Relaxed crystal structures

PtP2S6 (C2), relaxed in vdW-DF3-opt2:
{"group": "C2", "cell": {"a": 5.781, "b": 10.013, "c": 6.635, "beta": 106.23}, "sites": [["Pt", "2a", 0, 0, 0], ["P", "4c", 0.0553, 0.6667, 0.171], ["S", "4c", 0.2416, 0.8421, 0.2488], ["S", "4c", 0.2344, 0.161, 0.2465], ["S", "4c", 0.2394, -0.0022, 0.7526]]}

SnP2S6 (R3), relaxed in vdW-DF3-opt2:
{"group": "R3", "cell": {"a": 6.016, "c": 19.189}, "sites": [["Sn", "3a", 0, 0, 0], ["P", "3a", 0, 0, 0.3906], ["P", "3a", 0, 0, 0.274], ["S", "9b", 0.0063, 0.3402, 0.0861], ["S", "9b", 0.3294, 0.3371, 0.9127]]}

ZrP2S6 (P42/m), relaxed in vdW-DF3-opt2:
{"group": "P4_2/m", "cell": {"a": 6.668, "c": 9.489}, "sites": [["Zr", "2e", 0, 0, 0.25], ["P", "4j", 0.6573, 0.9399, 0], ["S", "4j", 0.8431, 0.1851, 0], ["S", "8k", 0.6914, 0.7826, 0.1809]]}

HfP2S6 (R3), relaxed in vdW-DF3-opt2:
{"group": "R3", "cell": {"a": 6.109, "c": 19.108}, "sites": [["Hf", "3a", 0, 0, 0], ["P", "3a", 0, 0, 0.3903], ["P", "3a", 0, 0, 0.2753], ["S", "9b", 0.0244, 0.3322, 0.0858], ["S", "9b", 0.3029, 0.3298, 0.9132]]}

SnGe2S6 (Ccce), relaxed in vdW-DF3-opt2:
{"group": "Ccce", "origin": 1, "cell": {"a": 15.232, "b": 5.072, "c": 10.827}, "sites": [["Sn", "4a", 0, 0, 0], ["Ge", "8e", 0.3301, 0, 0], ["S", "16i", 0.09, 0.2697, 0.1378], ["S", "8h", 0.25, 0.25, 0.87]]}

PtS6Cl2 (P21/c), relaxed in vdW-DF3-opt2:
{"group": "P2_1/c", "cell": {"a": 5.795, "b": 6.276, "c": 13.5, "beta": 106.32}, "sites": [["Pt", "2a", 0, 0, 0], ["Cl", "4e", 0.3434, 0.2079, 0.0481], ["S", "4e", 0.1126, 0.928, 0.3802], ["S", "4e", 0.2458, 0.0382, 0.2658], ["S", "4e", 0.9099, 0.0932, 0.1483]]}

PdS6Cl2 (P21/c), relaxed in vdW-DF3-opt2:
{"group": "P2_1/c", "cell": {"a": 5.801, "b": 6.316, "c": 13.472, "beta": 107.27}, "sites": [["Pd", "2a", 0, 0, 0], ["Cl", "4e", 0.34, 0.2109, 0.0475], ["S", "4e", 0.1118, 0.9247, 0.3808], ["S", "4e", 0.2459, 0.0362, 0.2669], ["S", "4e", 0.9095, 0.0941, 0.1491]]}

PdS6Cl2 (Cmce), relaxed in vdW-DF3-opt2:
{"group": "Cmce", "cell": {"a": 7.055, "b": 7.807, "c": 14.827}, "sites": [["Pd", "4a", 0, 0, 0], ["Cl", "8f", 0, 0.2961, 1.0124], ["S", "8f", 0, -0.0293, 0.1543], ["S", "16g", 0.2374, 0.1354, 0.1817]]}

PdS6Cl2 (P21/c), relaxed in vdW-DF3-opt2:
{"group": "P2_1/c", "cell": {"a": 7.411, "b": 6.242, "c": 13.276, "beta": 126.55}, "sites": [["Pd", "2a", 0, 0, 0], ["Cl", "4e", 0.3414, 0.175, 0.1076], ["S", "4e", 0.0953, 0.945, 0.6597], ["S", "4e", 0.2242, 0.0602, 0.8343], ["S", "4e", 0.9147, 0.1136, 0.8116]]}

PdS6Cl2 (R-3m), no spin, relaxed in vdW-DF3-opt2:
{"group": "R-3m", "cell": {"a": 13.566, "c": 14.261}, "sites": [["Pd", "9e", 0.5, 0, 0], ["Cl", "18h", 0.1422, 0.8578, 0.1768], ["S", "18h", 0.0749, 0.9251, 0.3817], ["S", "18h", 0.9189, 0.0811, 0.3087], ["S", "18h", 0.9208, 0.0792, 0.0331]]}

TiP2S6 (Fdd2), relaxed in vdW-DF3-opt2:
{"group": "Fdd2", "cell": {"a": 11.16, "b": 7.494, "c": 21.023}, "sites": [["Ti", "8a", 0, 0, 0], ["P", "16b", 0.0632, 0.1136, 0.1621], ["S", "16b", 1.0224, 0.2382, 0.0782], ["S", "16b", 0.231, 0.0091, 0.172], ["S", "16b", 0.0326, 0.2709, 0.2388]]}

PdS6Br2 (P21/c), relaxed in vdW-DF-cx:
{"group": "P2_1/c", "cell": {"a": 7.791, "b": 6.168, "c": 13.458, "beta": 126.3}, "sites": [["Pd", "2a", 0, 0, 0], ["Br", "4e", 0.3501, 0.1719, 0.1129], ["S", "4e", 0.0906, 0.9373, 0.6617], ["S", "4e", 0.2178, 0.0477, 0.8357], ["S", "4e", 0.9253, 0.1018, 0.8149]]}

HfP2S6 (Fdd2), relaxed in vdW-DF3-opt2:
{"group": "Fdd2", "cell": {"a": 11.354, "b": 7.554, "c": 21.57}, "sites": [["Hf", "8a", 0, 0, 0], ["P", "16b", 0.0621, 0.1137, 0.161], ["S", "16b", 0.0237, 0.2444, 0.0802], ["S", "16b", 0.2265, 0.0056, 0.1691], ["S", "16b", 0.0273, 0.2664, 0.2363]]}
